Relaxed structures from a DFT study of Zr on W's site beside a vacancy of S in free-standing monolayer 2H-WS2

They can include metastable forms and reference structures, such as a clean host or a free molecule. Learned potentials proposed many of the starting structures, and made any amorphous part.

A slab (S71W35Zr, charge +2, net moment 2 μB), relaxed in r2SCAN+rVV10:
107
Lattice="19.0199 0 0 -9.5099 16.4717 0 0 0 19" pbc="T T F"
S 3.195 1.843 7.912
S 15.824 1.843 7.913
S -0.001 1.949 7.881
S -1.63 4.646 7.875
S 1.629 4.646 7.874
S 0 7.351 7.943
S 6.354 1.843 7.976
S 9.51 1.839 7.988
S 12.666 1.843 7.977
S 4.776 4.586 7.968
S 7.93 4.583 7.991
S 11.089 4.583 7.992
S 14.243 4.586 7.969
S -3.185 7.342 7.963
S 3.184 7.342 7.962
S 6.348 7.325 7.987
S 9.51 7.321 7.999
S 12.671 7.325 7.987
S -4.75 10.058 7.985
S -1.586 10.076 7.969
S 1.585 10.076 7.969
S 4.749 10.058 7.984
S 7.926 10.059 7.997
S 11.093 10.059 7.998
S -6.307 12.774 7.984
S -3.153 12.805 7.979
S 0 12.812 7.975
S 3.153 12.805 7.979
S 6.307 12.774 7.984
S 9.51 12.81 8.006
S -7.853 15.499 7.954
S -4.705 15.542 7.964
S 4.704 15.543 7.965
S 7.852 15.499 7.954
S -1.571 15.559 7.978
S 1.571 15.559 7.978
W -1.596 2.838 9.393
W 1.595 2.838 9.392
W 6.358 0.008 9.537
W 9.51 0.005 9.548
W 12.661 0.008 9.537
Zr 0 0.072 9.516
W 4.74 2.747 9.52
W 14.279 2.747 9.521
W -3.174 5.506 9.517
W 0 5.485 9.464
W 3.173 5.506 9.516
W 6.342 5.498 9.549
W 12.678 5.498 9.55
W -4.755 8.233 9.547
W -1.587 8.241 9.522
W 1.586 8.241 9.522
W 4.754 8.233 9.547
W -3.161 10.977 9.544
W 0 10.981 9.537
W 3.161 10.977 9.544
W -7.868 13.692 9.547
W -4.735 13.722 9.541
W -1.576 13.727 9.543
W 1.576 13.727 9.544
W 4.735 13.722 9.541
W 7.868 13.692 9.548
W -6.298 16.467 9.5
W 6.297 16.467 9.501
W 7.925 2.75 9.552
W 11.094 2.75 9.552
W 9.51 5.493 9.561
W 7.922 8.234 9.561
W 11.098 8.234 9.562
W -6.33 10.961 9.555
W 6.329 10.961 9.555
W 9.51 10.988 9.561
S 3.063 1.853 11.024
S 15.956 1.853 11.025
S -1.552 4.557 11.032
S 1.552 4.557 11.032
S 6.321 1.838 11.099
S 9.51 1.833 11.117
S 12.698 1.838 11.1
S 4.74 4.573 11.088
S 7.919 4.577 11.119
S 11.1 4.577 11.12
S 14.279 4.573 11.089
S -3.157 7.318 11.096
S 0 7.297 11.063
S 3.156 7.318 11.095
S 6.333 7.319 11.12
S 9.51 7.32 11.126
S 12.686 7.319 11.121
S -4.738 10.055 11.115
S -1.578 10.057 11.101
S 1.577 10.057 11.101
S 4.738 10.055 11.115
S 7.921 10.064 11.123
S 11.099 10.064 11.123
S -6.302 12.788 11.113
S -3.154 12.809 11.109
S 0 12.806 11.109
S 3.154 12.809 11.109
S 6.302 12.788 11.113
S 9.51 12.826 11.099
S -7.84 15.54 11.095
S 7.84 15.54 11.095
S -4.731 15.567 11.09
S -1.581 15.559 11.109
S 1.58 15.559 11.109
S 4.73 15.566 11.091

A slab (S71W35Zr, charge +2, net moment 4 μB), relaxed in r2SCAN+rVV10:
107
Lattice="19.0199 0 0 -9.5099 16.4717 0 0 0 19" pbc="T T F"
S 3.191 1.836 7.915
S 15.827 1.835 7.916
S -0.001 1.944 7.888
S -1.629 4.642 7.874
S 1.627 4.642 7.874
S -0.001 7.35 7.945
S -7.852 15.495 7.944
S 7.85 15.496 7.945
S 6.351 1.842 7.975
S 9.509 1.838 7.985
S 12.668 1.842 7.976
S 4.773 4.585 7.968
S 7.929 4.582 7.991
S 11.089 4.582 7.992
S 14.245 4.585 7.969
S -3.186 7.34 7.964
S 3.185 7.34 7.963
S 6.348 7.325 7.986
S 9.509 7.321 7.998
S 12.671 7.324 7.987
S -4.753 10.06 7.984
S -1.587 10.076 7.968
S 1.585 10.076 7.968
S 4.751 10.06 7.984
S 7.926 10.059 7.996
S 11.092 10.059 7.996
S -6.313 12.776 7.979
S -3.159 12.806 7.979
S -0.001 12.812 7.974
S 3.157 12.806 7.979
S 6.311 12.776 7.979
S 9.509 12.809 8.003
S -4.709 15.541 7.961
S 4.707 15.541 7.962
S -1.573 15.558 7.978
S 1.572 15.559 7.978
W -1.592 2.844 9.399
W 1.591 2.844 9.398
Zr -0.001 0.049 9.517
W 6.352 0.009 9.535
W 9.509 0.004 9.547
W 12.667 0.009 9.536
W 4.739 2.744 9.521
W 14.279 2.744 9.522
W -3.174 5.504 9.517
W -0.001 5.481 9.466
W 3.172 5.504 9.516
W 6.337 5.498 9.549
W 12.681 5.498 9.55
W -1.586 8.242 9.522
W 1.585 8.242 9.522
W 4.755 8.232 9.546
W 14.263 8.232 9.547
W -3.165 10.978 9.544
W -0.001 10.98 9.537
W 3.163 10.978 9.544
W -7.875 13.69 9.549
W -4.742 13.72 9.541
W -1.576 13.727 9.542
W 1.575 13.727 9.543
W 4.74 13.72 9.542
W 7.873 13.689 9.549
W -6.294 16.465 9.502
W 6.292 16.465 9.503
W 7.927 2.749 9.551
W 11.091 2.749 9.551
W 9.509 5.49 9.56
W 7.923 8.234 9.561
W 11.095 8.234 9.561
W -6.33 10.966 9.555
W 6.329 10.966 9.555
W 9.509 10.981 9.561
S 3.066 1.848 11.026
S 15.953 1.848 11.027
S -1.55 4.556 11.041
S 1.549 4.556 11.04
S 6.32 1.838 11.099
S 9.509 1.832 11.117
S 12.698 1.838 11.1
S 4.739 4.573 11.089
S 7.918 4.575 11.118
S 11.1 4.576 11.118
S 14.28 4.573 11.091
S -3.158 7.317 11.095
S -0.001 7.298 11.064
S 3.156 7.317 11.094
S 6.332 7.319 11.121
S 9.509 7.319 11.126
S 12.686 7.319 11.121
S -4.741 10.057 11.115
S -1.579 10.058 11.102
S 1.577 10.058 11.102
S 4.74 10.057 11.115
S 7.921 10.063 11.124
S 11.098 10.063 11.124
S -6.307 12.789 11.119
S -3.159 12.809 11.108
S -0.001 12.806 11.108
S 3.157 12.809 11.108
S 6.305 12.789 11.119
S 9.509 12.824 11.104
S -7.841 15.537 11.107
S 7.84 15.537 11.107
S -4.734 15.564 11.093
S -1.583 15.559 11.107
S 1.581 15.559 11.107
S 4.732 15.564 11.094

A slab (S71W35Zr, charge +2), relaxed in r2SCAN+rVV10:
107
Lattice="19.0199 0 0 -9.5099 16.4717 0 0 0 19" pbc="T T F"
S 0.008 1.924 7.841
S 3.183 1.816 7.926
S -1.627 4.625 7.903
S 1.61 4.664 7.877
S 6.347 1.842 8.003
S 9.515 1.841 8.019
S 12.668 1.836 8.013
S 15.826 1.847 7.951
S 4.776 4.584 7.986
S 7.928 4.578 8.02
S 11.085 4.583 8.02
S 14.247 4.588 7.996
S -3.186 7.342 7.984
S 3.183 7.344 7.982
S 6.344 7.33 8.012
S 9.511 7.325 8.029
S 12.671 7.321 8.017
S 0.001 7.371 7.956
S -4.747 10.059 8.015
S -1.585 10.079 7.995
S 1.585 10.088 7.995
S 4.756 10.068 8.017
S 7.928 10.063 8.033
S 11.086 10.065 8.033
S -6.302 12.769 8.014
S -3.153 12.807 8.011
S 0.007 12.819 8.007
S 3.157 12.81 8.014
S 6.306 12.789 8.027
S -7.863 15.509 8.03
S -4.689 15.533 7.992
S 7.878 15.513 8.031
S -1.566 15.556 8.01
S 1.572 15.563 8.013
S 4.722 15.556 8.018
S 9.516 12.83 8.055
W -1.549 2.791 9.415
W 1.548 2.843 9.365
W 4.71 2.742 9.532
W -3.17 5.506 9.535
W -0.01 5.498 9.472
W 3.171 5.494 9.526
W -1.584 8.24 9.544
W 1.586 8.249 9.541
W -6.271 16.447 9.533
W 6.362 0.012 9.567
W 9.508 0.008 9.581
W 12.66 0.004 9.579
W 15.832 0.02 9.557
Zr -0.005 0.135 9.618
W 7.924 2.743 9.58
W 11.098 2.757 9.585
W 14.275 2.756 9.554
W 6.335 5.501 9.571
W 9.505 5.493 9.589
W 12.679 5.49 9.577
W -4.754 8.231 9.574
W 4.748 8.235 9.573
W 7.92 8.23 9.592
W 11.1 8.236 9.592
W -6.327 10.958 9.588
W -3.157 10.978 9.574
W -0.003 10.985 9.566
W 3.162 10.978 9.576
W 6.336 10.97 9.592
W 9.505 10.994 9.601
W -7.845 13.687 9.593
W -4.736 13.718 9.575
W -1.571 13.725 9.576
W 1.581 13.734 9.579
W 4.729 13.726 9.583
W 7.861 13.699 9.602
S 3.018 1.843 11.026
S -1.534 4.538 11.04
S 1.53 4.545 11.027
S 6.301 1.846 11.121
S 9.51 1.839 11.148
S 12.699 1.84 11.136
S 15.953 1.874 11.059
S 4.728 4.568 11.106
S 7.91 4.574 11.144
S 14.289 4.581 11.119
S -3.153 7.312 11.12
S 0.002 7.299 11.08
S 3.15 7.304 11.112
S 6.324 7.317 11.147
S 12.689 7.313 11.148
S -4.732 10.05 11.145
S -1.575 10.051 11.129
S 1.574 10.057 11.129
S 4.739 10.054 11.145
S -3.152 12.807 11.14
S 0.004 12.808 11.141
S 3.152 12.805 11.147
S 9.521 12.834 11.143
S -7.82 15.53 11.14
S -4.712 15.562 11.128
S -1.579 15.558 11.141
S 1.574 15.563 11.148
S 4.734 15.576 11.131
S 11.096 4.582 11.151
S 9.511 7.32 11.156
S 7.92 10.058 11.159
S 11.097 10.062 11.156
S -6.287 12.774 11.157
S 6.291 12.789 11.159
S 7.843 15.534 11.155

A slab (S71W35Zr, net moment 2 μB), relaxed in r2SCAN+rVV10:
107
Lattice="19.0199 0 0 -9.5099 16.4717 0 0 0 19" pbc="T T F"
S 3.201 1.845 7.914
S 15.819 1.845 7.917
S -0.001 1.936 7.878
S -1.626 4.624 7.888
S 1.625 4.624 7.886
S 0 7.341 7.948
S -7.855 15.493 7.942
S 7.854 15.494 7.943
S 6.352 1.839 7.976
S 9.51 1.838 7.99
S 12.668 1.839 7.978
S 4.772 4.586 7.971
S 7.93 4.581 7.991
S 11.09 4.581 7.992
S 14.248 4.586 7.973
S -3.182 7.334 7.967
S 3.181 7.335 7.966
S 6.346 7.324 7.989
S 9.51 7.323 7.998
S 12.674 7.324 7.99
S -4.749 10.058 7.986
S -1.584 10.071 7.972
S 1.584 10.071 7.972
S 4.749 10.059 7.986
S 7.926 10.063 7.996
S 11.093 10.062 7.996
S -6.307 12.778 7.98
S -3.156 12.805 7.979
S 0 12.811 7.978
S 3.157 12.806 7.979
S 6.307 12.778 7.981
S 9.51 12.815 8.007
S -4.715 15.548 7.966
S 4.716 15.549 7.968
S -1.572 15.557 7.977
S 1.573 15.557 7.978
W -1.592 2.805 9.403
W 1.592 2.805 9.401
W 3.197 0.013 9.499
W 6.357 0.003 9.536
W 9.51 0.002 9.547
W 12.663 0.003 9.538
W 15.823 0.013 9.502
Zr 0 0.065 9.508
W 4.748 2.751 9.523
W 14.272 2.751 9.526
W -3.169 5.501 9.522
W 0 5.477 9.471
W 3.169 5.501 9.52
W 6.342 5.494 9.549
W -4.752 8.232 9.548
W -1.586 8.235 9.526
W 1.586 8.235 9.525
W 4.751 8.232 9.547
W -3.161 10.977 9.544
W 0 10.979 9.538
W 3.161 10.977 9.545
W -7.867 13.696 9.546
W -4.737 13.721 9.54
W -1.579 13.727 9.543
W 1.579 13.727 9.544
W 4.736 13.721 9.541
W 7.866 13.696 9.547
W 7.923 2.75 9.551
W 11.097 2.75 9.552
W 9.51 5.492 9.559
W 12.678 5.494 9.55
W 7.923 8.236 9.559
W 11.097 8.236 9.56
W -6.329 10.966 9.554
W 6.329 10.966 9.554
W 9.51 10.984 9.559
S 3.081 1.852 11.035
S 15.939 1.852 11.038
S -1.551 4.541 11.038
S 1.552 4.541 11.036
S 6.323 1.834 11.1
S 9.509 1.833 11.113
S 12.696 1.835 11.102
S 4.741 4.574 11.092
S 7.92 4.576 11.117
S 11.099 4.577 11.118
S 14.279 4.575 11.095
S -3.156 7.313 11.098
S 0 7.29 11.066
S 3.156 7.313 11.097
S 6.333 7.319 11.117
S 9.51 7.321 11.122
S 12.687 7.319 11.118
S -4.74 10.057 11.113
S -1.577 10.055 11.101
S 1.577 10.055 11.101
S 4.739 10.056 11.113
S 7.922 10.066 11.121
S 11.098 10.066 11.121
S -6.303 12.792 11.115
S -3.158 12.81 11.107
S 0 12.807 11.106
S 3.157 12.809 11.108
S 6.303 12.791 11.116
S 9.51 12.83 11.097
S -7.846 15.539 11.103
S 7.848 15.539 11.104
S -4.743 15.572 11.085
S -1.582 15.558 11.108
S 1.581 15.557 11.109
S 4.743 15.571 11.087

A slab (S71W35Zr), relaxed in r2SCAN+rVV10:
107
Lattice="19.0199 0 0 -9.5099 16.4717 0 0 0 19" pbc="T T F"
S -0.001 1.939 7.821
S -1.615 4.623 7.933
S 1.613 4.621 7.933
S 3.186 1.847 7.97
S 6.35 1.837 8.033
S 9.511 1.839 8.05
S 12.67 1.837 8.036
S 15.832 1.847 7.971
S 4.77 4.585 8.023
S 7.93 4.58 8.048
S 11.09 4.58 8.049
S 14.249 4.585 8.024
S -3.181 7.335 8.015
S 3.18 7.335 8.014
S 6.346 7.323 8.044
S 12.674 7.323 8.045
S 0 7.357 7.989
S -4.748 10.057 8.042
S -1.584 10.076 8.024
S 1.585 10.076 8.024
S 4.748 10.058 8.043
S -6.297 12.774 8.04
S -3.151 12.806 8.035
S 0.001 12.815 8.035
S 3.153 12.807 8.037
S 6.297 12.775 8.042
S -7.857 15.504 8.028
S -4.707 15.549 8.028
S 4.708 15.549 8.03
S 7.857 15.505 8.031
S -1.568 15.558 8.036
S 1.57 15.558 8.037
S 9.51 7.323 8.056
S 7.928 10.065 8.055
S 11.091 10.065 8.055
S 9.51 12.832 8.07
W -1.548 2.789 9.441
W 1.546 2.787 9.442
W -0.001 5.492 9.506
W 3.198 0.007 9.561
W 6.364 0.004 9.596
W 9.51 0.003 9.607
W 12.657 0.004 9.598
W 15.823 0.008 9.563
Zr 0.002 0.176 9.576
W 7.919 2.75 9.609
W 4.738 2.751 9.574
W 11.1 2.75 9.61
W 14.281 2.752 9.576
W -3.165 5.497 9.563
W 3.164 5.496 9.562
W 6.339 5.492 9.602
W 9.51 5.492 9.616
W 12.68 5.493 9.604
W -4.748 8.229 9.601
W -1.585 8.238 9.573
W 1.585 8.238 9.573
W 4.748 8.229 9.6
W 7.922 8.236 9.616
W 11.098 8.236 9.617
W -6.328 10.962 9.611
W -3.158 10.978 9.6
W 0 10.98 9.593
W 3.159 10.978 9.601
W 6.329 10.962 9.612
W 9.51 10.996 9.618
W -7.85 13.701 9.605
W -4.728 13.721 9.599
W -1.577 13.728 9.602
W 1.578 13.728 9.603
W 4.728 13.722 9.601
W 7.852 13.702 9.606
S 3.058 1.862 11.076
S 15.963 1.863 11.078
S -1.531 4.532 11.072
S 1.531 4.532 11.071
S 4.731 4.573 11.142
S 14.288 4.574 11.144
S -3.15 7.306 11.146
S 0 7.293 11.112
S 3.15 7.305 11.146
S 9.511 12.845 11.15
S -7.844 15.546 11.136
S 7.847 15.546 11.136
S -4.732 15.571 11.145
S 4.733 15.571 11.148
S 6.315 1.837 11.156
S 9.51 1.836 11.171
S 12.704 1.837 11.158
S 7.917 4.577 11.174
S 11.102 4.577 11.175
S 6.329 7.316 11.171
S 9.51 7.321 11.179
S 12.69 7.317 11.172
S -4.735 10.052 11.168
S -1.576 10.053 11.154
S 1.576 10.052 11.154
S 4.736 10.051 11.168
S 7.923 10.067 11.178
S 11.098 10.067 11.177
S -6.291 12.786 11.171
S -3.152 12.807 11.166
S 0 12.805 11.164
S 3.153 12.807 11.168
S 6.293 12.786 11.172
S -1.578 15.558 11.169
S 1.578 15.558 11.17

A slab (S71W35Zr, charge +1, net moment 1 μB), relaxed in r2SCAN+rVV10:
107
Lattice="19.0199 0 0 -9.5099 16.4717 0 0 0 19" pbc="T T F"
S 3.208 1.848 7.913
S 15.812 1.849 7.909
S 0.001 1.949 7.874
S -1.629 4.633 7.883
S 1.63 4.631 7.884
S 0.001 7.345 7.946
S 6.355 1.839 7.978
S 9.51 1.84 7.991
S 12.665 1.84 7.976
S 4.777 4.59 7.972
S 7.933 4.583 7.992
S 11.087 4.583 7.992
S 14.243 4.59 7.97
S -3.184 7.338 7.964
S 3.184 7.338 7.964
S 6.347 7.324 7.99
S 9.51 7.324 8.002
S 12.673 7.324 7.99
S -4.748 10.058 7.988
S -1.583 10.071 7.971
S 1.583 10.071 7.97
S 4.748 10.057 7.987
S 7.929 10.061 7.999
S 11.092 10.061 8
S -6.296 12.77 7.983
S -3.152 12.803 7.979
S 0 12.811 7.978
S 3.152 12.802 7.977
S 6.298 12.77 7.982
S 9.512 12.82 8.012
S -7.853 15.492 7.96
S -4.706 15.548 7.971
S 4.706 15.548 7.968
S 7.855 15.492 7.958
S -1.568 15.556 7.977
S 1.567 15.556 7.976
W -1.602 2.809 9.394
W 1.602 2.809 9.397
W 3.199 0.008 9.501
W 6.366 0.003 9.538
W 9.51 0.004 9.548
W 12.653 0.004 9.536
W 15.822 0.008 9.497
Zr 0 0.095 9.507
W 4.75 2.755 9.524
W 14.27 2.754 9.521
W -3.172 5.505 9.518
W 0.001 5.481 9.466
W 3.172 5.505 9.519
W -4.752 8.232 9.548
W -1.587 8.235 9.524
W 1.588 8.236 9.524
W 4.752 8.232 9.549
W -3.156 10.975 9.546
W 0 10.979 9.538
W 3.157 10.975 9.545
W -7.849 13.69 9.548
W -4.729 13.722 9.542
W -1.578 13.726 9.544
W 1.579 13.726 9.543
W 4.73 13.721 9.54
W 7.851 13.692 9.546
W 7.923 2.752 9.553
W 11.098 2.751 9.552
W 6.346 5.495 9.551
W 9.51 5.494 9.562
W 12.675 5.495 9.55
W 7.92 8.235 9.563
W 11.1 8.235 9.563
W 6.331 10.96 9.556
W 9.51 10.994 9.562
W 12.689 10.96 9.557
S 3.083 1.856 11.031
S 15.938 1.856 11.029
S -1.553 4.543 11.027
S 1.553 4.544 11.029
S 6.325 1.835 11.101
S 9.511 1.835 11.114
S 12.696 1.835 11.099
S 4.743 4.578 11.093
S 7.922 4.577 11.121
S 11.099 4.576 11.12
S 14.278 4.576 11.091
S -3.156 7.314 11.098
S 0 7.29 11.064
S 3.157 7.315 11.098
S 6.332 7.318 11.121
S 9.51 7.322 11.126
S 12.688 7.317 11.121
S -4.736 10.055 11.114
S -1.575 10.053 11.102
S 1.575 10.053 11.102
S 4.737 10.056 11.114
S 7.923 10.066 11.123
S 11.097 10.065 11.124
S -6.291 12.785 11.116
S -3.152 12.807 11.11
S 0.001 12.806 11.107
S 3.153 12.807 11.109
S 6.292 12.786 11.113
S 9.51 12.838 11.093
S -7.844 15.538 11.086
S 7.843 15.539 11.085
S -4.733 15.572 11.086
S -1.577 15.556 11.111
S 1.578 15.557 11.11
S 4.734 15.572 11.082

A slab (S71W35Zr, charge +1, net moment 3 μB), relaxed in r2SCAN+rVV10:
107
Lattice="19.0199 0 0 -9.5099 16.4717 0 0 0 19" pbc="T T F"
S 3.191 1.84 7.916
S 15.827 1.84 7.918
S -0.001 1.937 7.878
S -1.627 4.641 7.873
S 1.625 4.642 7.872
S -0.001 7.351 7.943
S -7.853 15.501 7.948
S 7.852 15.502 7.949
S 6.352 1.842 7.977
S 9.509 1.838 7.991
S 12.667 1.842 7.978
S 4.774 4.583 7.97
S 7.929 4.582 7.994
S 11.089 4.582 7.994
S 14.244 4.583 7.971
S -3.185 7.34 7.964
S 3.183 7.34 7.963
S 6.348 7.325 7.989
S 9.509 7.32 8
S 12.671 7.325 7.99
S -4.752 10.059 7.985
S -1.587 10.077 7.97
S 1.586 10.077 7.97
S 4.75 10.06 7.985
S 7.925 10.06 7.999
S 11.094 10.06 7.999
S -6.316 12.78 7.987
S -3.157 12.807 7.981
S -0.001 12.813 7.978
S 3.156 12.807 7.981
S 6.314 12.78 7.987
S 9.509 12.806 8.004
S -4.709 15.542 7.964
S 4.708 15.542 7.966
S -1.574 15.56 7.981
S 1.573 15.56 7.982
W -1.588 2.837 9.393
W 1.586 2.837 9.392
W 6.352 0.008 9.539
W 12.666 0.008 9.54
Zr 0 0.058 9.524
W 4.74 2.747 9.521
W 14.278 2.747 9.523
W -3.17 5.503 9.517
W -0.001 5.484 9.465
W 3.169 5.503 9.516
W -4.754 8.233 9.548
W -1.587 8.241 9.522
W 1.586 8.241 9.522
W 4.753 8.233 9.547
W -3.164 10.978 9.546
W -0.001 10.981 9.539
W 3.163 10.978 9.546
W -4.738 13.721 9.543
W -1.578 13.727 9.546
W 1.576 13.727 9.546
W 4.736 13.722 9.544
W -6.3 16.468 9.502
W 6.299 16.469 9.504
W 9.509 0.005 9.551
W 7.924 2.75 9.554
W 11.095 2.75 9.555
W 6.339 5.497 9.55
W 9.509 5.492 9.562
W 12.679 5.497 9.551
W 7.924 8.234 9.562
W 11.095 8.234 9.563
W -6.328 10.964 9.556
W 6.327 10.964 9.556
W 9.509 10.981 9.562
W -7.886 13.697 9.55
W 7.884 13.697 9.551
S 3.057 1.852 11.028
S 15.961 1.853 11.03
S -1.55 4.556 11.037
S 1.549 4.556 11.036
S 6.318 1.838 11.102
S 9.509 1.833 11.119
S 12.7 1.838 11.103
S 4.737 4.571 11.09
S 7.917 4.577 11.12
S 11.101 4.577 11.121
S 14.281 4.572 11.092
S -3.156 7.316 11.096
S -0.001 7.295 11.062
S 3.155 7.315 11.095
S 6.332 7.319 11.12
S 9.509 7.319 11.128
S 12.686 7.319 11.121
S -4.74 10.056 11.117
S -1.579 10.057 11.101
S 1.578 10.057 11.101
S 4.739 10.056 11.116
S 7.919 10.064 11.124
S 11.099 10.064 11.125
S -6.31 12.792 11.114
S -3.158 12.809 11.111
S -0.001 12.806 11.11
S 3.156 12.809 11.111
S 6.309 12.792 11.115
S 9.509 12.82 11.107
S -7.84 15.541 11.109
S 7.839 15.541 11.11
S -4.736 15.566 11.094
S -1.584 15.56 11.11
S 1.582 15.56 11.111
S 4.735 15.566 11.095

A slab (S71W35Zr, charge +1, net moment 3 μB), relaxed in HSE06:
107
Lattice="18.9535 0 0 -9.4768 16.4142 0 0 0 19" pbc="T T F"
S 3.192 1.846 7.933
S 15.771 1.825 7.92
S 0 1.938 7.906
S -1.619 4.636 7.878
S 1.628 4.603 7.901
S -7.825 15.433 7.944
S 7.816 15.44 7.948
S 6.331 1.834 7.985
S 9.473 1.833 7.992
S 12.622 1.836 7.978
S 4.757 4.571 7.982
S 7.904 4.568 7.998
S 11.051 4.566 7.996
S 14.196 4.573 7.973
S -3.172 7.315 7.974
S 0.003 7.32 7.956
S 3.173 7.311 7.973
S 6.326 7.298 7.996
S 9.477 7.297 8.004
S 12.63 7.302 7.994
S -4.735 10.027 7.993
S -1.58 10.04 7.978
S 1.579 10.037 7.977
S 4.733 10.021 7.99
S 7.901 10.025 8.003
S 11.057 10.025 8.002
S -6.284 12.734 7.988
S 6.284 12.727 7.98
S -3.148 12.763 7.987
S -0.004 12.767 7.983
S 3.143 12.758 7.984
S 9.475 12.766 8.011
S -4.706 15.5 7.979
S -1.571 15.505 7.984
S 1.562 15.503 7.982
S 4.681 15.483 7.96
W -1.591 2.849 9.39
W 1.602 2.802 9.43
Zr 0.017 0.043 9.508
W 3.181 0.021 9.512
W 6.333 0.006 9.542
W 9.474 0.005 9.548
W 12.619 0.007 9.534
W 4.739 2.744 9.533
W 14.229 2.74 9.518
W -3.161 5.482 9.519
W 0.004 5.461 9.476
W 3.161 5.488 9.526
W 12.636 5.478 9.549
W -1.58 8.212 9.528
W 1.583 8.209 9.528
W 4.738 8.204 9.55
W -3.151 10.941 9.548
W 0 10.942 9.541
W 3.151 10.937 9.546
W 7.836 13.636 9.545
W -4.722 13.675 9.546
W -1.575 13.681 9.546
W 1.569 13.678 9.543
W 4.721 13.672 9.539
W 6.256 16.397 9.5
W 7.898 2.744 9.554
W 11.055 2.739 9.55
W 6.322 5.477 9.554
W 9.479 5.474 9.561
W -4.737 8.206 9.55
W 7.896 8.206 9.562
W 11.058 8.206 9.562
W -6.309 10.928 9.558
W 6.305 10.927 9.555
W 9.48 10.943 9.561
W -7.839 13.644 9.55
S 15.892 1.835 11.014
S 3.089 1.852 11.048
S -1.545 4.542 11.043
S 1.554 4.539 11.047
S 6.309 1.829 11.103
S 9.477 1.827 11.111
S 12.655 1.832 11.093
S 4.729 4.564 11.095
S 7.897 4.563 11.118
S 11.063 4.559 11.113
S 14.229 4.557 11.088
S -3.147 7.29 11.094
S 0.001 7.27 11.065
S 3.148 7.294 11.098
S 6.313 7.294 11.118
S 9.477 7.295 11.122
S 12.643 7.294 11.116
S -4.724 10.023 11.113
S -1.572 10.023 11.101
S 1.573 10.021 11.099
S 4.723 10.021 11.112
S 7.895 10.03 11.118
S 11.06 10.028 11.122
S -6.281 12.747 11.116
S 6.279 12.743 11.114
S -3.147 12.766 11.108
S -0.002 12.763 11.105
S 3.146 12.764 11.103
S 9.472 12.782 11.095
S -7.82 15.478 11.109
S -4.728 15.52 11.088
S -1.576 15.506 11.107
S 1.574 15.505 11.102
S 4.708 15.507 11.09
S 7.808 15.484 11.093

A slab (S71W35Zr, charge +1, net moment 1 μB), relaxed in HSE06:
107
Lattice="18.9535 0 0 -9.4768 16.4142 0 0 0 19" pbc="T T F"
S 3.2 1.848 7.913
S 15.753 1.848 7.914
S 0 1.946 7.885
S -1.626 4.613 7.888
S 1.626 4.613 7.888
S 0 7.315 7.948
S 6.335 1.834 7.977
S 9.477 1.835 7.989
S 12.618 1.834 7.977
S 4.76 4.575 7.972
S 7.905 4.568 7.99
S 11.048 4.568 7.99
S 14.193 4.575 7.972
S -3.172 7.312 7.964
S 3.172 7.312 7.964
S 6.325 7.3 7.988
S 9.477 7.3 7.999
S 12.628 7.3 7.988
S -4.731 10.022 7.986
S -1.577 10.035 7.97
S 1.577 10.035 7.97
S 4.731 10.022 7.986
S 7.901 10.028 7.997
S 11.053 10.028 7.997
S -6.268 12.723 7.977
S 6.267 12.723 7.977
S -3.139 12.76 7.977
S 0 12.767 7.977
S 3.139 12.76 7.977
S 9.477 12.784 8.015
S -7.823 15.435 7.965
S 7.823 15.435 7.965
S -4.691 15.497 7.97
S -1.563 15.504 7.975
S 1.563 15.504 7.975
S 4.691 15.497 7.971
W -1.609 2.801 9.401
W 1.609 2.801 9.401
W 3.188 0.015 9.499
W 6.344 0.005 9.533
W 9.477 0.004 9.543
W 12.609 0.005 9.533
W 15.765 0.015 9.499
Zr 0 0.101 9.506
W 4.738 2.746 9.521
W 7.897 2.745 9.547
W 11.056 2.745 9.547
W 14.215 2.747 9.521
W -3.163 5.487 9.516
W 0 5.458 9.466
W 3.163 5.487 9.516
W 6.324 5.478 9.545
W 12.629 5.478 9.545
W -4.736 8.203 9.543
W -1.581 8.207 9.52
W 1.581 8.207 9.52
W 4.736 8.202 9.543
W -6.308 10.923 9.55
W -3.146 10.938 9.54
W 0 10.94 9.533
W 3.146 10.938 9.54
W -7.807 13.639 9.543
W 7.807 13.639 9.543
W -4.712 13.673 9.536
W -1.571 13.68 9.538
W 1.571 13.68 9.538
W 4.711 13.673 9.536
W 9.477 5.476 9.555
W 7.894 8.209 9.556
W 11.059 8.209 9.556
W 6.308 10.923 9.55
W 9.477 10.956 9.556
S 3.086 1.853 11.03
S 15.868 1.853 11.03
S -1.552 4.533 11.027
S 1.552 4.533 11.027
S 6.308 1.83 11.093
S 9.477 1.829 11.105
S 12.646 1.83 11.093
S 4.729 4.564 11.085
S 7.895 4.563 11.111
S 11.058 4.563 11.111
S 14.224 4.565 11.085
S -3.147 7.291 11.09
S 0 7.264 11.056
S 3.147 7.291 11.09
S 6.312 7.295 11.11
S 9.477 7.299 11.115
S 12.642 7.295 11.11
S -4.72 10.019 11.104
S -1.57 10.018 11.093
S 1.57 10.018 11.093
S 4.72 10.019 11.104
S 7.896 10.032 11.114
S 11.058 10.032 11.114
S -6.262 12.737 11.109
S 6.262 12.737 11.11
S -3.14 12.763 11.1
S 0 12.761 11.097
S 3.14 12.763 11.1
S 9.477 12.799 11.081
S -7.811 15.478 11.074
S -4.715 15.518 11.076
S -1.571 15.503 11.102
S 1.571 15.503 11.102
S 4.716 15.518 11.076
S 7.811 15.478 11.074
